Relaxed point defects in MoN2 (P-6m2)

Each is one defect in a periodic cell, named by the atoms that it adds and removes. Nearby atoms may have rearranged, and its site needn't be the most stable one. Unless it was free, the lattice is the bulk crystal's, which may come from another functional.

One Mo vacancy (Mo23N48, charge -1, atomic moments summing to 0.9 μB), loosely relaxed in r2SCAN:
71
Lattice="5.8117 0 -7.7522 -2.9058 5.0331 -7.7522 2.9058 5.0331 7.7522" pbc="T T T"
Mo 2.911 5.024 -11.657
N 1.465 4.188 -10.396
N 4.354 4.2 -10.385
N 2.896 6.699 -10.391
N 1.477 4.175 -9.002
N 4.363 4.221 -8.99
N 2.884 6.707 -8.998
Mo 1.49 2.498 -7.755
Mo 4.406 2.494 -7.752
Mo -0.014 4.979 -7.754
Mo 2.905 5.032 -7.76
Mo 4.354 7.581 -7.753
N 2.941 1.66 -6.514
N 5.807 1.839 -6.473
N -1.332 4.157 -6.496
N 1.473 4.176 -6.518
N 4.362 4.218 -6.527
N -0.034 6.687 -6.519
N 2.887 6.707 -6.52
N 5.808 6.746 -6.51
N 4.264 9.172 -6.502
N -1.407 4.175 -5.152
N 4.315 9.2 -5.156
N 2.913 1.669 -5.123
N 5.808 1.723 -5.138
N 1.456 4.186 -5.125
N 4.357 4.194 -5.132
N -0.017 6.703 -5.124
N 2.899 6.704 -5.126
N 5.813 6.718 -5.121
Mo -1.442 2.523 -3.881
Mo 1.459 2.516 -3.881
Mo 4.359 2.516 -3.873
Mo 7.258 2.523 -3.875
Mo 0.006 5.033 -3.874
Mo 2.908 5.027 -3.879
Mo 5.816 5.034 -3.882
Mo 1.461 7.543 -3.88
Mo 4.36 7.547 -3.878
Mo 2.908 10.057 -3.878
N 0.002 1.731 -2.614
N 2.894 1.668 -2.63
N 1.454 4.195 -2.625
N 4.354 4.186 -2.633
N 7.226 4.178 -2.6
N -0.004 6.722 -2.637
N 2.91 6.705 -2.629
N 5.823 6.704 -2.636
N 1.497 9.197 -2.606
N 0.018 1.841 -1.28
N 7.162 4.16 -1.255
N 1.565 9.168 -1.261
N 2.869 1.661 -1.236
N 1.446 4.222 -1.23
N 4.339 4.179 -1.24
N 0.003 6.748 -1.245
N 2.925 6.706 -1.235
N 5.843 6.687 -1.243
Mo 1.403 2.505 -0.002
Mo 4.332 2.501 -0.001
Mo 2.909 5.034 0.004
Mo 5.831 4.983 -0.002
Mo 0.003 5.072 -0.002
Mo 1.459 7.58 -0.003
N 1.446 4.224 1.237
N 4.335 4.178 1.246
N 2.928 6.706 1.239
N 1.457 4.201 2.631
N 4.346 4.185 2.64
N 2.913 6.698 2.634
Mo 2.91 5.029 3.901

One Mo vacancy (Mo23N48, charge +1, atomic moments summing to 0.8 μB), loosely relaxed in r2SCAN:
71
Lattice="5.8117 0 -7.7522 -2.9058 5.0331 -7.7522 2.9058 5.0331 7.7522" pbc="T T T"
Mo 2.903 5.031 -11.648
N 1.46 4.192 -10.391
N 4.351 4.198 -10.387
N 2.901 6.697 -10.38
N 1.479 4.18 -8.999
N 4.364 4.223 -8.995
N 2.885 6.706 -8.988
Mo 1.487 2.5 -7.755
Mo 4.417 2.493 -7.754
Mo 0.004 5.007 -7.753
Mo 2.913 5.028 -7.757
Mo 4.351 7.596 -7.748
N 2.935 1.654 -6.513
N 5.803 1.837 -6.465
N -1.32 4.133 -6.483
N 1.473 4.183 -6.516
N 4.367 4.218 -6.522
N -0.024 6.682 -6.514
N 2.887 6.707 -6.523
N 5.81 6.753 -6.513
N 4.255 9.148 -6.486
N -1.414 4.185 -5.159
N 2.912 1.674 -5.127
N 5.809 1.715 -5.139
N 1.454 4.19 -5.123
N 4.362 4.191 -5.13
N -0.013 6.705 -5.125
N 2.903 6.707 -5.129
N 5.809 6.721 -5.126
N 4.309 9.204 -5.147
Mo 2.906 0.001 -3.879
Mo -1.451 2.519 -3.883
Mo 1.456 2.519 -3.885
Mo 4.356 2.513 -3.868
Mo 0 5.037 -3.875
Mo 2.912 5.03 -3.878
Mo 5.814 5.036 -3.884
Mo 1.451 7.546 -3.881
Mo 4.358 7.547 -3.876
Mo -1.451 7.551 -3.873
N -0.006 1.724 -2.618
N 2.896 1.677 -2.63
N 1.452 4.196 -2.626
N 4.359 4.187 -2.629
N 7.225 4.176 -2.607
N -0.005 6.722 -2.627
N 2.909 6.705 -2.631
N 5.822 6.705 -2.634
N 1.481 9.202 -2.598
N 0.016 1.835 -1.289
N 7.15 4.145 -1.27
N 1.578 9.15 -1.271
N 2.88 1.658 -1.243
N 1.44 4.221 -1.235
N 4.341 4.18 -1.235
N 2.922 6.702 -1.236
N 5.836 6.681 -1.246
N 0.007 6.758 -1.239
Mo 1.408 2.501 -0.004
Mo 4.33 2.502 0
Mo 2.91 5.027 0.002
Mo 5.844 5.001 -0.005
Mo -0.001 5.069 -0.003
Mo 1.478 7.573 -0.003
N 1.443 4.222 1.237
N 4.335 4.178 1.24
N 2.927 6.698 1.238
N 1.458 4.204 2.626
N 4.348 4.188 2.632
N 2.908 6.697 2.631
Mo 2.905 5.028 3.892

One Mo vacancy (Mo23N48, charge +3, atomic moments summing to 0.8 μB), loosely relaxed in r2SCAN:
71
Lattice="5.8117 0 -7.7522 -2.9058 5.0331 -7.7522 2.9058 5.0331 7.7522" pbc="T T T"
Mo 2.912 5.023 -11.653
N 1.467 4.196 -10.395
N 4.349 4.195 -10.39
N 2.912 6.688 -10.391
N 1.48 4.183 -9.005
N 4.358 4.216 -8.999
N 2.901 6.699 -9
Mo 1.48 2.503 -7.756
Mo 4.395 2.509 -7.757
Mo 0.006 5.01 -7.755
Mo 2.909 5.028 -7.759
Mo 1.445 7.54 -7.757
Mo 4.351 7.558 -7.756
N 2.927 1.653 -6.513
N 5.82 1.857 -6.459
N -1.314 4.124 -6.48
N 1.468 4.18 -6.515
N 4.362 4.212 -6.518
N -0.013 6.693 -6.515
N 2.897 6.705 -6.517
N 5.806 6.741 -6.518
N 4.233 9.15 -6.484
N 5.816 1.728 -5.153
N -1.403 4.173 -5.166
N 4.313 9.208 -5.166
N 2.911 1.68 -5.13
N 1.451 4.19 -5.126
N 4.359 4.19 -5.128
N -0.001 6.702 -5.132
N 2.906 6.708 -5.126
N 5.808 6.712 -5.133
Mo 2.91 0.016 -3.882
Mo 1.464 2.511 -3.886
Mo 4.358 2.512 -3.869
Mo 0.005 5.034 -3.881
Mo 2.909 5.032 -3.879
Mo 5.817 5.032 -3.883
Mo -1.433 7.54 -3.875
Mo 1.456 7.543 -3.88
Mo 4.37 7.546 -3.879
Mo 7.252 7.541 -3.884
N -0.004 1.726 -2.604
N 2.903 1.679 -2.626
N 1.45 4.189 -2.633
N 4.36 4.191 -2.635
N 7.219 4.166 -2.595
N 0.002 6.716 -2.625
N 2.907 6.707 -2.632
N 5.812 6.701 -2.631
N 1.502 9.199 -2.601
N 0.001 1.854 -1.297
N 7.137 4.12 -1.277
N 1.597 9.15 -1.283
N 2.889 1.664 -1.242
N 1.445 4.214 -1.245
N 4.343 4.189 -1.243
N 0.004 6.746 -1.245
N 2.919 6.708 -1.242
N 5.83 6.687 -1.247
Mo 1.436 2.518 -0.001
Mo 0.006 5.05 -0.003
Mo 2.903 5.032 -0.001
Mo 5.818 5.011 -0.003
Mo 1.47 7.569 -0.004
N 1.452 4.212 1.244
N 4.335 4.191 1.242
N 2.919 6.696 1.239
N 1.468 4.194 2.633
N 4.35 4.196 2.633
N 2.903 6.691 2.632
Mo 2.912 5.024 3.894

One Mo vacancy (Mo23N48, charge +1, atomic moments summing to 0.8 μB), relaxed in HSE06:
71
Lattice="5.8117 0 -7.7522 -2.9058 5.0331 -7.7522 2.9058 5.0331 7.7522" pbc="T T T"
Mo 2.901 5.032 -11.649
N 1.462 4.191 -10.396
N 4.352 4.203 -10.392
N 2.897 6.698 -10.384
N 1.484 4.177 -8.999
N 4.364 4.232 -8.996
N 2.881 6.703 -8.987
Mo 1.491 2.496 -7.755
Mo 4.42 2.51 -7.752
Mo 0.02 5.005 -7.754
Mo 2.911 5.027 -7.758
Mo 4.336 7.598 -7.746
N 2.94 1.655 -6.518
N 5.795 1.876 -6.46
N -1.28 4.108 -6.472
N 1.478 4.179 -6.518
N 4.366 4.227 -6.523
N -0.023 6.68 -6.52
N 2.882 6.703 -6.526
N 5.809 6.752 -6.517
N 4.225 9.122 -6.48
N -1.399 4.176 -5.158
N 2.915 1.671 -5.125
N 5.806 1.732 -5.133
N 1.457 4.189 -5.12
N 4.358 4.195 -5.126
N -0.014 6.705 -5.125
N 2.901 6.705 -5.126
N 5.809 6.721 -5.123
N 4.3 9.195 -5.139
Mo -1.45 2.52 -3.881
Mo 1.46 2.518 -3.886
Mo 4.355 2.517 -3.868
Mo 7.262 2.521 -3.873
Mo 0.002 5.041 -3.874
Mo 2.909 5.031 -3.879
Mo 5.81 5.036 -3.885
Mo 1.45 7.544 -3.882
Mo 4.359 7.544 -3.874
N -0.003 1.74 -2.624
N 2.895 1.676 -2.632
N 1.452 4.199 -2.631
N 4.354 4.189 -2.631
N 7.212 4.173 -2.614
N -0.004 6.725 -2.628
N 2.909 6.705 -2.635
N 5.825 6.703 -2.633
N 1.495 9.193 -2.6
N 0.023 1.876 -1.295
N 7.113 4.133 -1.275
N 1.618 9.125 -1.284
N 2.881 1.658 -1.24
N 1.44 4.227 -1.233
N 4.334 4.177 -1.232
N 2.926 6.698 -1.236
N 5.838 6.677 -1.24
N 0.009 6.759 -1.234
Mo 1.399 2.513 -0.007
Mo 4.329 2.501 0
Mo 2.908 5.028 0.003
Mo 5.832 4.99 -0.007
Mo -0.001 5.071 -0.002
Mo 1.488 7.558 -0.002
N 1.443 4.228 1.236
N 4.328 4.174 1.239
N 2.931 6.693 1.238
N 1.456 4.208 2.631
N 4.345 4.187 2.636
N 2.91 6.697 2.637
Mo 2.905 5.03 3.894
Mo 5.811 5.031 3.873

One Mo vacancy (Mo23N48), loosely relaxed in HSE06:
71
Lattice="5.8117 0 -7.7522 -2.9058 5.0331 -7.7522 2.9058 5.0331 7.7522" pbc="T T T"
Mo 2.909 5.028 -11.651
N 1.466 4.187 -10.395
N 4.356 4.202 -10.389
N 2.895 6.698 -10.387
N 1.484 4.169 -8.998
N 4.366 4.232 -8.992
N 2.873 6.701 -8.99
Mo 1.497 2.493 -7.756
Mo 2.907 5.027 -7.76
Mo 4.423 2.508 -7.749
Mo -0.011 4.989 -7.748
Mo 4.335 7.592 -7.747
N 2.943 1.653 -6.515
N 5.789 1.873 -6.461
N -1.288 4.13 -6.477
N 1.48 4.171 -6.523
N 4.367 4.23 -6.524
N -0.032 6.679 -6.516
N 2.877 6.7 -6.528
N 5.802 6.761 -6.515
N 4.229 9.123 -6.484
N 2.918 1.669 -5.121
N 5.806 1.73 -5.129
N -1.398 4.17 -5.136
N 1.458 4.188 -5.124
N 4.359 4.197 -5.126
N -0.018 6.701 -5.119
N 2.9 6.703 -5.128
N 5.813 6.726 -5.119
N 4.307 9.192 -5.141
Mo -1.439 2.522 -3.881
Mo 1.46 2.518 -3.888
Mo 4.358 2.517 -3.865
Mo 7.257 2.52 -3.871
Mo 0.008 5.032 -3.869
Mo 2.908 5.03 -3.88
Mo 5.814 5.032 -3.885
Mo 1.461 7.543 -3.888
Mo 4.358 7.544 -3.873
Mo 2.906 10.054 -3.879
N 0.005 1.736 -2.625
N 2.892 1.669 -2.634
N 1.455 4.199 -2.631
N 4.353 4.19 -2.631
N 7.215 4.172 -2.615
N -0.002 6.729 -2.636
N 2.911 6.704 -2.631
N 5.825 6.702 -2.64
N 1.501 9.19 -2.621
N 0.024 1.874 -1.293
N 7.114 4.137 -1.273
N 1.595 9.119 -1.279
N 2.867 1.66 -1.24
N 1.442 4.233 -1.234
N 4.331 4.177 -1.232
N 2.934 6.701 -1.23
N 5.841 6.674 -1.244
N 0.003 6.764 -1.239
Mo 1.404 2.519 -0.007
Mo 4.321 2.496 -0.002
Mo 2.905 5.032 0.003
Mo 5.833 4.99 -0.01
Mo 0.004 5.081 0
Mo 1.484 7.599 -0.008
N 1.444 4.234 1.241
N 4.327 4.174 1.237
N 2.939 6.701 1.235
N 1.457 4.203 2.636
N 4.346 4.186 2.635
N 2.915 6.698 2.634
Mo 2.911 5.029 3.896

One Mo vacancy (Mo23N48, charge -1, atomic moments summing to 0.9 μB), loosely relaxed in HSE06:
71
Lattice="5.8117 0 -7.7522 -2.9058 5.0331 -7.7522 2.9058 5.0331 7.7522" pbc="T T T"
Mo 2.911 5.031 -11.659
N 1.469 4.184 -10.401
N 4.355 4.204 -10.392
N 2.893 6.699 -10.393
N 1.484 4.169 -9.003
N 4.363 4.229 -8.993
N 2.876 6.702 -8.995
Mo -0.002 4.968 -7.753
Mo 2.908 5.03 -7.76
Mo 4.341 7.573 -7.752
Mo 4.411 2.514 -7.749
N 2.947 1.659 -6.516
N 5.802 1.884 -6.466
N -1.297 4.139 -6.489
N 1.481 4.169 -6.519
N 4.363 4.227 -6.524
N -0.04 6.684 -6.52
N 2.878 6.702 -6.522
N 5.81 6.749 -6.511
N 4.229 9.15 -6.495
N 2.917 1.667 -5.118
N 5.807 1.742 -5.129
N -1.395 4.171 -5.143
N 1.462 4.185 -5.121
N 4.356 4.198 -5.124
N -0.02 6.701 -5.119
N 2.897 6.702 -5.123
N 5.814 6.72 -5.116
N 4.306 9.192 -5.147
Mo -1.439 2.525 -3.881
Mo 1.458 2.519 -3.884
Mo 4.356 2.516 -3.868
Mo 7.258 2.525 -3.872
Mo 0.007 5.029 -3.872
Mo 2.908 5.029 -3.88
Mo 5.814 5.032 -3.882
Mo 1.458 7.543 -3.884
Mo 4.358 7.544 -3.876
Mo 2.908 10.05 -3.879
N 0.005 1.746 -2.624
N 2.89 1.666 -2.635
N 1.456 4.2 -2.631
N 4.35 4.186 -2.635
N 7.213 4.173 -2.609
N -0.002 6.723 -2.64
N 2.912 6.702 -2.635
N 5.826 6.703 -2.64
N 1.508 9.189 -2.616
N 0.021 1.884 -1.288
N 7.124 4.141 -1.262
N 1.599 9.147 -1.268
N 2.862 1.659 -1.236
N 1.445 4.23 -1.232
N 4.332 4.173 -1.237
N 0.005 6.75 -1.243
N 2.932 6.7 -1.235
N 5.849 6.686 -1.241
Mo 1.401 2.525 -0.005
Mo 4.322 2.493 -0.002
Mo 2.907 5.033 0.004
Mo 5.823 4.975 -0.004
Mo 0.002 5.078 -0.001
Mo 4.399 7.524 -0.004
Mo 1.475 7.575 -0.005
N 1.446 4.232 1.24
N 4.329 4.171 1.244
N 2.935 6.7 1.239
N 1.457 4.205 2.639
N 4.344 4.183 2.643
N 2.917 6.698 2.639
Mo 2.91 5.03 3.903

One Mo vacancy (Mo23N48, charge -2), loosely relaxed in HSE06:
71
Lattice="5.8117 0 -7.7522 -2.9058 5.0331 -7.7522 2.9058 5.0331 7.7522" pbc="T T T"
Mo 2.911 5.029 -11.665
N 1.469 4.183 -10.408
N 4.353 4.204 -10.393
N 2.892 6.699 -10.401
N 1.481 4.172 -9.009
N 4.359 4.223 -8.99
N 2.885 6.706 -9.003
Mo 4.401 2.508 -7.752
Mo 0.002 4.951 -7.757
Mo 2.904 5.038 -7.761
Mo 1.425 7.531 -7.755
Mo 4.359 7.555 -7.754
N 2.944 1.665 -6.518
N 5.814 1.884 -6.472
N -1.316 4.157 -6.504
N 1.478 4.171 -6.515
N 4.358 4.221 -6.529
N -0.04 6.689 -6.525
N 2.887 6.706 -6.517
N 5.812 6.732 -6.507
N 4.242 9.176 -6.508
N -1.397 4.174 -5.153
N 4.307 9.196 -5.157
N 2.913 1.668 -5.119
N 5.808 1.745 -5.131
N 1.462 4.182 -5.118
N 4.353 4.197 -5.128
N -0.019 6.703 -5.122
N 2.895 6.702 -5.119
N 5.814 6.712 -5.113
Mo -1.439 2.527 -3.881
Mo 1.458 2.518 -3.88
Mo 4.357 2.516 -3.874
Mo 7.258 2.528 -3.872
Mo 0.007 5.029 -3.876
Mo 2.908 5.027 -3.88
Mo 5.815 5.033 -3.879
Mo 1.457 7.542 -3.879
Mo 4.359 7.543 -3.881
Mo 2.909 10.053 -3.878
N 2.891 1.665 -2.633
N 0.004 1.75 -2.619
N 1.457 4.199 -2.63
N 4.35 4.183 -2.641
N 7.216 4.177 -2.598
N -0.003 6.714 -2.644
N 2.912 6.701 -2.637
N 5.824 6.705 -2.639
N 1.509 9.191 -2.606
N 0.019 1.884 -1.281
N 1.587 9.174 -1.255
N 2.863 1.661 -1.231
N 1.451 4.225 -1.228
N 4.337 4.173 -1.244
N 7.146 4.156 -1.247
N 0.004 6.733 -1.248
N 2.924 6.702 -1.239
N 5.848 6.695 -1.238
Mo 1.4 2.522 -0.002
Mo 2.912 5.037 0.005
Mo 5.815 4.964 0
Mo 0.002 5.068 -0.001
Mo 4.391 7.528 -0.003
Mo 1.452 7.552 -0.002
N 1.452 4.228 1.238
N 2.926 6.702 1.245
N 4.334 4.173 1.253
N 1.458 4.206 2.64
N 2.917 6.697 2.645
N 4.343 4.182 2.652
Mo 2.911 5.03 3.909

One Mo vacancy (Mo23N48, charge -3, atomic moments summing to 0.9 μB), loosely relaxed in HSE06:
71
Lattice="5.8117 0 -7.7522 -2.9058 5.0331 -7.7522 2.9058 5.0331 7.7522" pbc="T T T"
Mo 2.912 5.029 -11.676
N 1.471 4.186 -10.41
N 4.357 4.206 -10.403
N 2.891 6.697 -10.409
N 1.479 4.178 -9.008
N 4.362 4.216 -8.999
N 2.883 6.703 -9.01
Mo 1.485 2.503 -7.755
Mo 4.393 2.516 -7.755
Mo 0.004 4.975 -7.758
Mo 2.911 5.036 -7.766
Mo 1.436 7.536 -7.755
Mo 4.342 7.562 -7.758
N 2.933 1.662 -6.522
N 5.817 1.825 -6.501
N -1.329 4.145 -6.511
N 1.478 4.179 -6.519
N 4.36 4.215 -6.527
N -0.028 6.692 -6.524
N 2.886 6.703 -6.518
N 5.813 6.735 -6.517
N 4.252 9.167 -6.514
N 5.809 1.73 -5.151
N -1.399 4.172 -5.158
N 4.311 9.192 -5.162
N 2.91 1.667 -5.122
N 1.464 4.186 -5.121
N 4.357 4.2 -5.127
N -0.011 6.708 -5.122
N 2.895 6.703 -5.119
N 5.816 6.715 -5.119
Mo -1.437 2.525 -3.881
Mo 1.463 2.517 -3.875
Mo 4.358 2.515 -3.887
Mo 7.256 2.526 -3.882
Mo 0.01 5.032 -3.882
Mo 2.911 5.029 -3.878
Mo 5.814 5.033 -3.879
Mo 1.46 7.542 -3.872
Mo 4.363 7.542 -3.885
Mo 2.912 10.051 -3.881
N 0.006 1.738 -2.606
N 2.899 1.667 -2.635
N 1.456 4.201 -2.633
N 4.352 4.183 -2.642
N 7.221 4.174 -2.6
N -0.006 6.716 -2.642
N 2.916 6.704 -2.636
N 5.822 6.707 -2.64
N 1.505 9.194 -2.601
N 0.014 1.829 -1.258
N 2.877 1.66 -1.234
N 7.158 4.146 -1.246
N 1.455 4.217 -1.232
N 4.341 4.177 -1.244
N 0.002 6.735 -1.242
N 2.928 6.701 -1.238
N 5.838 6.693 -1.239
N 1.575 9.171 -1.249
Mo 1.412 2.526 -0.001
Mo 2.914 5.035 0.006
Mo 5.816 4.982 -0.001
Mo 0.004 5.064 -0.005
Mo 1.471 7.561 -0.003
N 1.453 4.221 1.241
N 2.93 6.702 1.245
N 4.339 4.177 1.251
N 1.459 4.208 2.643
N 2.92 6.698 2.647
N 4.343 4.182 2.652
Mo 2.911 5.032 3.913

One Mo vacancy (Mo23N48, charge -4), loosely relaxed in HSE06:
71
Lattice="5.8117 0 -7.7522 -2.9058 5.0331 -7.7522 2.9058 5.0331 7.7522" pbc="T T T"
Mo 2.909 5.031 -11.675
N 1.47 4.189 -10.41
N 4.358 4.208 -10.407
N 2.891 6.698 -10.41
N 1.473 4.188 -9.005
N 4.364 4.21 -9.003
N 2.882 6.702 -9.01
Mo 1.482 2.507 -7.755
Mo 4.392 2.517 -7.761
Mo 0.001 5.004 -7.76
Mo 2.912 5.036 -7.765
Mo 4.337 7.564 -7.761
N 2.925 1.668 -6.523
N 5.812 1.791 -6.518
N -1.343 4.138 -6.516
N 1.472 4.188 -6.52
N 4.363 4.207 -6.524
N -0.016 6.698 -6.517
N 2.886 6.704 -6.519
N 5.811 6.735 -6.523
N 4.247 9.159 -6.517
N 5.809 1.724 -5.163
N -1.401 4.17 -5.162
N 4.309 9.189 -5.168
N 2.907 1.672 -5.122
N 1.464 4.19 -5.122
N 4.361 4.201 -5.125
N -0.005 6.713 -5.116
N 2.897 6.707 -5.12
N 5.816 6.717 -5.121
Mo -1.434 2.524 -3.878
Mo 1.46 2.517 -3.873
Mo 4.361 2.513 -3.89
Mo 7.255 2.526 -3.88
Mo 0.012 5.032 -3.882
Mo 2.913 5.032 -3.88
Mo 5.815 5.035 -3.876
Mo 1.46 7.546 -3.871
Mo 4.363 7.547 -3.888
Mo 2.913 10.05 -3.882
N 0.007 1.733 -2.595
N 2.905 1.672 -2.641
N 1.458 4.201 -2.635
N 4.352 4.185 -2.642
N 7.218 4.172 -2.599
N -0.005 6.716 -2.639
N 2.918 6.707 -2.635
N 5.818 6.713 -2.641
N 1.504 9.193 -2.593
N 2.888 1.666 -1.241
N 0.007 1.795 -1.243
N 7.154 4.135 -1.244
N 1.457 4.206 -1.234
N 4.344 4.182 -1.243
N 0.001 6.735 -1.236
N 2.929 6.703 -1.237
N 5.83 6.698 -1.239
N 1.562 9.164 -1.24
Mo 1.432 2.515 -0.001
Mo 4.34 2.504 -0.003
Mo 2.915 5.032 0.005
Mo 5.816 5.005 0
Mo 0.006 5.06 -0.004
Mo 1.484 7.567 0.003
N 1.454 4.209 1.243
N 4.343 4.182 1.249
N 2.931 6.702 1.248
N 1.459 4.207 2.645
N 2.921 6.699 2.65
N 4.344 4.185 2.652
Mo 2.911 5.03 3.917

One Mo vacancy (Mo23N48, charge -6), loosely relaxed in HSE06:
71
Lattice="5.8117 0 -7.7522 -2.9058 5.0331 -7.7522 2.9058 5.0331 7.7522" pbc="T T T"
Mo 2.906 5.033 -11.65
N 1.466 4.177 -10.408
N 4.367 4.204 -10.401
N 2.895 6.712 -10.398
N 1.468 4.182 -9.005
N 4.361 4.208 -9.001
N 2.895 6.709 -8.998
Mo 1.477 2.505 -7.756
Mo 4.387 2.525 -7.758
Mo 0.017 5.02 -7.758
Mo 2.906 5.031 -7.763
Mo 1.426 7.531 -7.755
Mo 4.362 7.563 -7.758
N 2.929 1.672 -6.523
N 5.811 1.746 -6.516
N -1.373 4.162 -6.512
N 1.474 4.183 -6.514
N 4.359 4.209 -6.521
N -0.024 6.701 -6.512
N 2.895 6.708 -6.524
N 5.818 6.726 -6.52
N 4.272 9.177 -6.515
N 5.808 1.708 -5.169
N -1.415 4.181 -5.164
N 4.328 9.199 -5.168
N 2.908 1.67 -5.121
N 1.467 4.184 -5.12
N 4.359 4.201 -5.122
N -0.007 6.715 -5.113
N 2.898 6.709 -5.125
N 5.82 6.711 -5.121
Mo -1.431 2.525 -3.878
Mo 1.456 2.516 -3.878
Mo 4.364 2.514 -3.885
Mo 7.251 2.529 -3.877
Mo 0.01 5.03 -3.882
Mo 2.912 5.034 -3.88
Mo 5.813 5.034 -3.875
Mo 1.458 7.548 -3.872
Mo 4.364 7.546 -3.886
Mo 2.914 10.05 -3.884
N 0.008 1.713 -2.594
N 2.901 1.666 -2.645
N 1.457 4.203 -2.639
N 4.351 4.18 -2.642
N 7.231 4.184 -2.595
N -0.005 6.709 -2.638
N 2.914 6.707 -2.634
N 5.819 6.714 -2.642
N 1.491 9.204 -2.592
N 0.009 1.748 -1.245
N 2.881 1.664 -1.244
N 1.458 4.208 -1.239
N 4.346 4.178 -1.244
N 7.178 4.157 -1.246
N 0.003 6.723 -1.239
N 2.918 6.703 -1.235
N 5.835 6.701 -1.239
N 1.534 9.19 -1.245
Mo 1.441 2.525 -0.001
Mo 0.004 5.049 -0.003
Mo 2.916 5.028 0.004
Mo 5.811 5.018 -0.003
Mo 1.467 7.564 -0.001
N 1.456 4.213 1.244
N 4.353 4.18 1.243
N 2.918 6.705 1.237
N 1.445 4.206 2.643
N 4.353 4.179 2.647
N 2.921 6.707 2.641
Mo 2.917 5.037 3.891

One Mo vacancy (Mo23N48, charge +2, atomic moments summing to 1.5 μB), loosely relaxed in HSE06:
71
Lattice="5.8117 0 -7.7522 -2.9058 5.0331 -7.7522 2.9058 5.0331 7.7522" pbc="T T T"
Mo 2.901 5.025 -11.654
N 1.466 4.192 -10.396
N 4.348 4.196 -10.4
N 2.899 6.693 -10.39
N 1.48 4.179 -8.999
N 4.357 4.224 -9.003
N 2.885 6.7 -8.992
Mo 4.378 2.532 -7.757
Mo 0.015 5.006 -7.757
Mo 2.912 5.03 -7.759
Mo 1.435 7.535 -7.754
Mo 4.341 7.591 -7.752
N 2.936 1.664 -6.52
N 5.814 1.891 -6.454
N -1.28 4.104 -6.47
N 1.471 4.179 -6.518
N 4.36 4.22 -6.517
N -0.016 6.692 -6.519
N 2.887 6.704 -6.526
N 5.811 6.744 -6.521
N 4.228 9.134 -6.482
N 5.809 1.739 -5.151
N -1.395 4.162 -5.159
N 2.913 1.673 -5.127
N 1.455 4.19 -5.122
N 4.358 4.194 -5.12
N -0.005 6.702 -5.128
N 2.904 6.703 -5.128
N 5.809 6.718 -5.129
N 4.303 9.197 -5.144
Mo 2.907 0.001 -3.882
Mo 1.467 2.511 -3.887
Mo 4.351 2.513 -3.868
Mo 0.006 5.036 -3.877
Mo 2.911 5.029 -3.88
Mo 5.812 5.034 -3.885
Mo -1.445 7.543 -3.875
Mo 1.454 7.538 -3.885
Mo 4.359 7.542 -3.878
Mo 7.259 7.541 -3.883
N -0.003 1.737 -2.604
N 2.899 1.675 -2.631
N 1.454 4.194 -2.637
N 4.358 4.191 -2.631
N 7.217 4.166 -2.616
N 0 6.719 -2.63
N 2.91 6.701 -2.638
N 5.816 6.701 -2.634
N 1.499 9.188 -2.604
N 0.002 1.888 -1.301
N 7.118 4.126 -1.284
N 1.617 9.125 -1.288
N 2.886 1.664 -1.239
N 1.448 4.218 -1.242
N 4.342 4.178 -1.234
N 0.01 6.747 -1.238
N 2.927 6.695 -1.24
N 5.835 6.694 -1.243
Mo 1.438 2.531 -0.001
Mo 2.911 5.03 0
Mo 5.843 4.989 -0.006
Mo 0.001 5.06 -0.004
Mo 1.485 7.55 -0.005
Mo 4.388 7.529 -0.004
N 1.451 4.218 1.239
N 4.337 4.176 1.236
N 2.929 6.691 1.24
N 1.466 4.2 2.635
N 4.346 4.188 2.632
N 2.909 6.693 2.638
Mo 2.909 5.024 3.894

One Mo vacancy (Mo23N48, charge +4), relaxed in HSE06:
71
Lattice="5.8117 0 -7.7522 -2.9058 5.0331 -7.7522 2.9058 5.0331 7.7522" pbc="T T T"
Mo 2.903 5.011 -11.619
N 1.461 4.203 -10.386
N 4.346 4.208 -10.386
N 2.904 6.678 -10.384
N 1.481 4.18 -8.995
N 4.358 4.223 -8.996
N 2.898 6.693 -8.99
Mo 0.013 5.004 -7.76
Mo 1.439 7.537 -7.756
Mo 4.34 7.56 -7.753
Mo 4.384 2.53 -7.746
Mo 2.913 5.025 -7.75
N 2.932 1.663 -6.519
N 5.824 1.869 -6.453
N -1.291 4.081 -6.462
N 1.466 4.179 -6.508
N 4.37 4.21 -6.507
N -0.015 6.705 -6.517
N 2.893 6.701 -6.517
N 5.806 6.738 -6.524
N 4.205 9.11 -6.468
N 5.813 1.706 -5.152
N -1.389 4.179 -5.178
N 4.292 9.229 -5.178
N 2.913 1.693 -5.135
N 1.458 4.189 -5.119
N 4.366 4.193 -5.115
N -0.007 6.713 -5.132
N 2.91 6.707 -5.121
N 5.804 6.709 -5.138
Mo 2.9 0.03 -3.886
Mo 1.47 2.507 -3.884
Mo 4.35 2.51 -3.865
Mo 0.005 5.043 -3.884
Mo 2.915 5.031 -3.879
Mo 5.819 5.043 -3.883
Mo -1.43 7.533 -3.868
Mo 1.452 7.541 -3.874
Mo 4.375 7.544 -3.876
Mo 7.232 7.536 -3.879
N -0.026 1.746 -2.579
N 2.902 1.683 -2.625
N 1.458 4.195 -2.64
N 4.36 4.197 -2.639
N 7.236 4.177 -2.595
N -0.002 6.715 -2.618
N 2.918 6.709 -2.637
N 5.802 6.7 -2.62
N 1.482 9.195 -2.591
N -0.015 1.902 -1.307
N 7.106 4.131 -1.285
N 1.625 9.159 -1.289
N 2.894 1.66 -1.234
N 1.447 4.216 -1.247
N 4.337 4.186 -1.242
N 0.005 6.744 -1.239
N 2.919 6.714 -1.246
N 5.824 6.687 -1.237
Mo 1.436 2.527 0.01
Mo 2.904 5.032 -0.005
Mo 5.806 5.003 -0.014
Mo 0.005 5.051 -0.002
Mo 4.379 7.536 0
Mo 1.482 7.56 -0.006
N 1.456 4.215 1.241
N 4.333 4.181 1.236
N 2.921 6.693 1.236
N 1.475 4.202 2.633
N 4.341 4.19 2.626
N 2.9 6.69 2.63
Mo 2.911 5.035 3.865
